Relaxed structures: P-4m2 Si3Ge(112) [diamond structure (110)] on F-43m ZnS(110)

1 cell of Si3Ge(112) on 2 of ZnS(110), with [1-10] along [001]; the film is strained by −1.8% and −2.1% in the plane and +1.2% along its normal. The learned potential PET-MAD placed the film on the substrate, for up to three pairs of terminations. DFT then relaxed up to 6 Å on each side of the interface, with the rest of the substrate held and the rest of the film rigid, and the same atoms of each slab alone.

The strained slab of P-4m2 Si3Ge(112) [diamond structure (110)] alone (Ge12H4Si36), relaxed in r2SCAN+rVV10:
52
Lattice="0 5.3705 0 -7.595 0 0 0 0 38.4" pbc="T T F"
Ge -3.835 3.965 7.586
Si -7.586 3.817 7.803
Si -5.659 2.699 8.48
Si -1.96 2.759 8.454
Si -3.829 4.875 9.911
Si -7.583 4.975 9.871
Si -5.675 0.938 9.986
Ge -1.937 0.952 9.961
Si -5.689 2.272 11.937
Si -3.806 3.639 11.916
Ge -0.009 3.672 11.899
Si -1.923 2.277 11.963
Ge -5.695 0.941 13.907
Si -1.912 0.953 13.893
Si -3.777 4.936 13.886
Si -0.034 4.963 13.914
Si -1.887 2.251 15.848
Si -5.739 2.278 15.877
Ge -3.805 3.626 15.869
Si -0.022 3.639 15.856
Ge -1.915 0.941 17.832
Si -5.727 0.953 17.818
Si -7.592 4.936 17.81
Si -3.849 4.963 17.839
Si -5.703 2.251 19.773
Si -1.959 2.278 19.801
Si -3.837 3.639 19.78
Ge -0.025 3.626 19.794
Si -1.947 0.953 21.743
Si -3.813 4.936 21.735
Ge -5.73 0.941 21.757
Si -0.069 4.963 21.764
Si -5.774 2.278 23.726
Si -1.923 2.251 23.698
Ge -3.84 3.626 23.719
Si -0.057 3.639 23.705
Si -0.019 4.946 25.648
Ge -1.938 0.942 25.677
Si -5.747 0.955 25.661
Si -3.871 4.962 25.688
Si -5.717 2.258 27.61
Si -1.966 2.279 27.643
Si -3.846 3.638 27.617
Ge -0.036 3.643 27.638
Ge -5.719 0.94 29.583
Si -1.956 0.952 29.566
Si -3.814 4.935 29.564
Si -0.065 4.989 29.599
H -1.987 1.843 30.767
H -5.689 1.887 30.793
H -3.802 4.028 30.751
H -0.064 4.069 30.775
